Relaxed surfaces of RuTi5 (C2/m)

Miller indices refer to the conventional cell with roughly a = 9.6 Å, b = 4.5 Å, c = 5.5 Å, beta = 125.3°. A slab's termination, or an adsorbate's site, needn't be the most stable one. Unless it was free, the lattice is the bulk crystal's, which may come from another functional.

A (010) slab (5 Ru and 25 Ti atoms), relaxed in r2SCAN:
30
Lattice="5.5084 0 0 -0.1298 7.8954 0 0 0 23.6154" pbc="T T F"
Ti 0.779 2.349 7.288
Ti 4.599 5.547 7.288
Ti 2.754 0 7.475
Ti 3.562 2.745 7.538
Ti 1.817 5.15 7.538
Ru 0 0 7.575
Ti 1.934 1.514 9.546
Ti -0.065 3.948 9.511
Ti 3.445 6.382 9.546
Ti 4.633 1.242 9.595
Ru 2.689 3.948 9.577
Ti 0.746 6.654 9.595
Ru 0 0 11.808
Ti 2.754 0 11.808
Ti 0.746 2.389 11.808
Ti 3.58 2.753 11.808
Ti 1.798 5.143 11.808
Ti 4.632 5.506 11.808
Ti 4.633 1.242 14.021
Ru 2.689 3.948 14.038
Ti 0.746 6.654 14.021
Ti 1.934 1.514 14.069
Ti -0.065 3.948 14.105
Ti 3.445 6.382 14.069
Ru 0 0 16.04
Ti 2.754 0 16.14
Ti 3.562 2.745 16.077
Ti 1.817 5.15 16.077
Ti 0.779 2.349 16.328
Ti 4.599 5.547 16.328

A (001) slab (4 Ru and 20 Ti atoms), relaxed in r2SCAN with the first 12 atoms held:
24
Lattice="4.4577 0 0 -2.2288 4.8509 0 0 0 30.6602" pbc="T T F"
Ti 2.229 1.685 11.833
Ru 0 3.201 11.857
Ti 2.229 4.717 11.882
Ti 0 1.713 13.852
Ti 0 4.802 14.099
Ti 2.229 3.04 14.345
Ti 0 0.035 16.315
Ru 2.229 1.551 16.34
Ti 0 3.067 16.364
Ti 2.229 0.063 18.335
Ti 2.229 3.152 18.581
Ti 0 1.39 18.827
Ti 0 3.418 7.414
Ti 2.229 1.411 7.466
Ru 0 0.035 7.561
Ti 2.229 3.3 9.375
Ti 0 1.604 9.589
Ti 0 4.725 9.827
Ti 2.229 1.427 20.849
Ti 0 3.256 20.822
Ru 2.229 4.72 20.813
Ti 0 1.472 22.805
Ti 2.229 3.153 22.831
Ti 0 4.788 23.326

A (31-2) slab (5 Ru and 25 Ti atoms), relaxed in r2SCAN:
30
Lattice="5.2711 0 0 -1.3091 8.1564 0 0 0 23.8346" pbc="T T F"
Ti 3.668 7.912 7.346
Ti 1.915 4.258 7.408
Ti -0.684 5.378 7.431
Ti 2.36 1.161 7.561
Ru 1.463 6.746 7.629
Ti -0.4 2.56 7.653
Ti 3.102 3.207 9.564
Ti 0.062 7.411 9.599
Ti 3.986 0.655 9.664
Ru 0.932 1.887 9.687
Ti 0.44 4.577 9.734
Ti 2.918 5.996 9.651
Ti 4.802 2.609 11.849
Ti 2.331 1.173 11.917
Ti 2.15 4.006 11.937
Ru 4.312 5.251 11.917
Ti 1.202 6.496 11.898
Ti 3.821 7.893 11.986
Ru 3.729 0.459 14.148
Ti 2.912 5.925 14.101
Ti 0.675 1.691 14.171
Ti 3.29 3.09 14.235
Ti 0.434 4.506 14.184
Ti 0.25 7.295 14.27
Ru 1.889 3.756 16.205
Ti 3.753 7.941 16.182
Ti 2.301 1.184 16.273
Ti 4.037 5.123 16.403
Ti 1.437 6.244 16.426
Ti -0.316 2.589 16.489

A (10-1) slab (5 Ru and 25 Ti atoms), relaxed in r2SCAN:
30
Lattice="4.4577 0 0 0 7.8964 0 0 0 27.4766" pbc="T T F"
Ti 0 2.912 7.452
Ti 2.229 6.239 7.452
Ru 2.229 4.011 8.397
Ti 0 0.02 8.494
Ti 2.229 1.564 8.844
Ti 0 5.247 9.069
Ti 0 2.49 10.144
Ti 2.229 6.74 10.076
Ru 0 0.103 11.007
Ti 2.229 4.039 11.039
Ti 2.229 1.333 11.846
Ti 0 5.614 11.796
Ti 0 2.841 12.857
Ti 2.229 6.452 12.942
Ti 0 0.136 13.738
Ru 2.229 4.084 13.738
Ti 2.229 1.716 14.534
Ti 0 5.327 14.619
Ti 2.229 6.835 15.63
Ti 0 2.554 15.681
Ti 2.229 4.129 16.438
Ru 0 0.168 16.47
Ti 0 5.678 17.333
Ti 2.229 1.428 17.401
Ti 0 2.921 18.407
Ti 2.229 6.604 18.633
Ti 0 0.252 18.983
Ru 2.229 4.157 19.08
Ti 2.229 1.929 20.024
Ti 0 5.256 20.024

A (110) slab (4 Ru and 20 Ti atoms), relaxed in r2SCAN:
24
Lattice="5.2711 0 0 2.4607 4.7375 0 0 0 29.0279" pbc="T T F"
Ti 3.915 1.445 7.51
Ti 3.114 4.117 7.543
Ti 5.729 3.477 8.675
Ru 1.908 1.097 8.791
Ti 4.916 0.678 9.795
Ti 3.302 2.972 9.964
Ti 2.388 0.369 11.288
Ti 5.941 2.641 11.383
Ru 3.777 2.238 12.569
Ti 7.637 4.616 12.583
Ti 1.612 1.826 13.731
Ti 5.168 4.105 13.917
Ti 4.257 1.485 15.11
Ti 2.542 3.765 15.297
Ti 1.787 0.975 16.445
Ru 5.647 3.353 16.459
Ti 3.484 2.95 17.645
Ti 4.576 0.485 17.74
Ti 6.123 2.619 19.063
Ti 2.048 0.176 19.233
Ru 7.516 4.493 20.237
Ti 3.696 2.113 20.353
Ti 1.04 1.474 21.485
Ti 5.509 4.145 21.518

A (310) slab (5 Ru and 25 Ti atoms), relaxed in r2SCAN:
30
Lattice="5.5084 0 0 2.6893 7.7649 0 0 0 24.2149" pbc="T T F"
Ti 7.496 6.554 7.349
Ti 0.808 1.33 7.583
Ti 2.748 3.86 7.703
Ti 3.587 1.056 7.79
Ru 5.603 3.891 7.781
Ti 4.628 6.352 7.777
Ti 4.745 2.604 9.639
Ti 6.41 5.116 9.752
Ti 2.758 7.697 9.829
Ru 5.521 7.667 9.846
Ti 1.946 2.451 9.929
Ti 3.569 4.971 10.049
Ti 4.737 6.462 11.882
Ti 3.726 1.204 12.021
Ru 2.819 3.751 12.107
Ti 5.573 3.751 12.107
Ti 7.42 6.298 12.194
Ti 0.901 1.04 12.333
Ti 2.069 2.531 14.165
Ti 3.693 5.051 14.286
Ru 2.807 7.6 14.369
Ti 5.57 7.57 14.386
Ti 4.736 2.386 14.463
Ti 6.401 4.897 14.576
Ti 1.011 1.15 16.437
Ru 5.543 3.611 16.433
Ti 7.56 6.446 16.425
Ti 2.89 3.642 16.512
Ti 4.83 6.172 16.632
Ti 3.65 0.948 16.866

A (40-1) slab (10 Ru and 50 Ti atoms), relaxed in r2SCAN:
60
Lattice="8.9154 0 0 2.2288 9.0986 0 0 0 26.6497" pbc="T T F"
Ru 2.229 9.049 7.717
Ti 2.181 2.459 7.927
Ti 6.734 2.466 7.927
Ti 4.448 4.465 8.419
Ti 8.928 4.482 8.407
Ti 2.233 6.713 8.595
Ti 6.682 6.628 8.716
Ti 4.401 8.847 8.853
Ti 8.968 8.848 8.853
Ti 4.463 1.714 9.092
Ti 8.913 1.766 9.242
Ru 2.236 4.143 9.707
Ru 6.679 4.163 9.72
Ti 4.463 6.52 10.304
Ti 8.909 6.518 10.295
Ti 2.228 8.561 10.641
Ti 6.688 8.544 10.663
Ti 2.264 1.634 10.907
Ti 6.65 1.645 10.904
Ti 4.443 3.844 11.233
Ti 8.927 3.862 11.237
Ti 2.231 5.87 11.552
Ti 6.684 5.87 11.574
Ru 4.456 8.273 12.141
Ru 8.917 8.27 12.133
Ti 4.454 1.603 12.715
Ti 8.917 1.6 12.695
Ti 2.23 3.585 13.034
Ti 6.685 3.587 13.037
Ti 4.443 5.79 13.325
Ti 8.93 5.79 13.325
Ti 2.228 7.996 13.616
Ti 6.689 7.994 13.612
Ti 6.69 0.879 13.934
Ti 2.227 0.882 13.955
Ru 4.456 3.31 14.516
Ru 8.917 3.307 14.508
Ti 2.227 5.711 15.097
Ti 6.689 5.71 15.076
Ti 4.446 7.718 15.412
Ti 8.93 7.736 15.417
Ti 4.494 0.836 15.746
Ti 8.88 0.848 15.743
Ti 2.23 3.019 16.008
Ti 6.685 3.037 15.987
Ti 8.91 5.061 16.346
Ti 4.464 5.062 16.355
Ru 2.222 7.438 16.943
Ru 6.694 7.417 16.93
Ti 2.231 0.716 17.408
Ti 6.682 0.767 17.557
Ti 4.405 2.732 17.797
Ti 8.972 2.733 17.797
Ti 6.691 4.952 17.934
Ti 2.225 4.867 18.054
Ti 4.445 7.098 18.242
Ti 8.925 7.116 18.23
Ti 0.047 0.023 18.723
Ti 4.41 0.016 18.723
Ru 2.229 2.531 18.933

A (30-1) slab (7 Ru and 35 Ti atoms), relaxed in r2SCAN:
42
Lattice="4.4577 0 0 0 13.4485 0 0 0 24.6879" pbc="T T F"
Ti 2.229 0.076 7.471
Ti 0 2.236 7.487
Ti 0 6.924 7.602
Ti 0 11.279 7.647
Ti 2.229 9.074 7.705
Ru 2.229 4.293 7.879
Ti 2.229 6.546 8.902
Ru 0 9.007 9.025
Ti 0 4.505 9.061
Ti 0 0.077 9.203
Ti 2.229 2.245 9.189
Ti 2.229 11.499 9.174
Ti 2.229 9.002 10.594
Ti 0 11.02 10.591
Ti 0 6.795 10.668
Ru 2.229 0.02 10.774
Ti 2.229 4.569 10.841
Ti 0 2.492 10.917
Ti 2.229 2.039 12.244
Ti 0 0.006 12.258
Ru 0 4.53 12.344
Ti 2.229 11.254 12.344
Ti 2.229 7.021 12.444
Ti 0 9.055 12.43
Ti 2.229 4.491 13.847
Ti 0 6.569 13.771
Ru 2.229 9.041 13.914
Ti 0 2.265 14.02
Ti 2.229 0.058 14.094
Ti 0 11.488 14.097
Ti 2.229 6.815 15.499
Ti 0 8.983 15.485
Ti 2.229 11.01 15.513
Ti 0 4.556 15.627
Ru 0 0.053 15.663
Ti 2.229 2.514 15.786
Ru 2.229 4.768 16.809
Ti 0 11.23 17.041
Ti 2.229 13.435 16.983
Ti 0 2.136 17.086
Ti 0 6.825 17.201
Ti 2.229 8.985 17.216

A (011) slab (7 Ru and 35 Ti atoms), relaxed in r2SCAN:
42
Lattice="7.0861 0 0 2.7033 8.6554 0 0 0 24.5299" pbc="T T F"
Ti 3.596 3.635 7.397
Ti 7.747 2.127 7.641
Ti 2.089 6.614 7.634
Ti 5.022 0.727 7.688
Ti 4.768 8.011 7.658
Ru 6.212 4.913 7.903
Ti 6.885 7.018 8.919
Ru 0.015 0.001 9.027
Ti 2.939 1.672 9.127
Ti 1.392 4.35 9.084
Ti 4.172 5.684 9.133
Ti 5.572 2.966 9.203
Ti 0.628 1.985 10.521
Ti 4.978 0.615 10.705
Ru 3.479 3.604 10.715
Ti 9.059 6.616 10.686
Ti 4.857 7.957 10.681
Ti 6.39 5.249 10.815
Ti 4.064 5.594 12.095
Ti 1.384 4.234 12.247
Ti 2.797 1.582 12.283
Ti 5.634 2.908 12.265
Ru 6.985 7.235 12.265
Ti 0.117 0.221 12.435
Ti 4.877 0.566 13.715
Ru 0.702 2.211 13.815
Ti 6.29 5.2 13.825
Ti 9.113 6.514 13.849
Ti 4.911 7.855 13.844
Ti 3.553 3.831 14.009
Ti 5.695 2.85 15.327
Ti 7.095 0.131 15.397
Ti 2.789 1.466 15.446
Ti 8.328 4.143 15.403
Ru 4.166 5.814 15.503
Ti 7.085 7.453 15.611
Ru 5.055 0.902 16.627
Ti 6.245 5.089 16.842
Ti 3.521 3.689 16.889
Ti 2.116 6.46 16.872
Ti 4.795 7.857 16.895
Ti 7.671 2.18 17.133

A (111) slab (5 Ru and 25 Ti atoms), relaxed in r2SCAN with the first 11 atoms held:
30
Lattice="5.3385 0 0 1.0477 7.0082 0 0 0 26.9946" pbc="T T F"
Ti 2.969 5.429 11.212
Ru 4.046 2.333 11.872
Ti 6.171 6.245 12.532
Ti 1.738 3.387 12.781
Ti 2.591 0.385 13.167
Ti 4.493 4.392 13.553
Ti 5.398 1.534 13.803
Ru 2.185 5.446 14.463
Ti 3.262 2.35 15.123
Ti 5.215 6.501 15.372
Ti 0.73 3.499 15.758
Ti 4.615 0.049 7.364
Ti 1.241 4.248 7.773
Ti 2.029 1.082 8.123
Ti 3.996 5.203 8.393
Ti 4.805 2.392 8.597
Ru 1.59 6.243 9.286
Ti 2.628 3.106 9.921
Ti 3.59 0.308 10.156
Ti 5.485 4.274 10.576
Ti 0.987 1.276 10.985
Ti 1.57 0.509 16.18
Ti 3.559 4.634 16.43
Ru 4.635 1.548 17.074
Ti 1.408 5.484 17.659
Ti 2.293 2.595 17.972
Ti 4.133 6.601 18.268
Ti 5.015 3.567 18.667
Ti 0.557 0.692 18.968
Ru 2.934 4.644 19.277
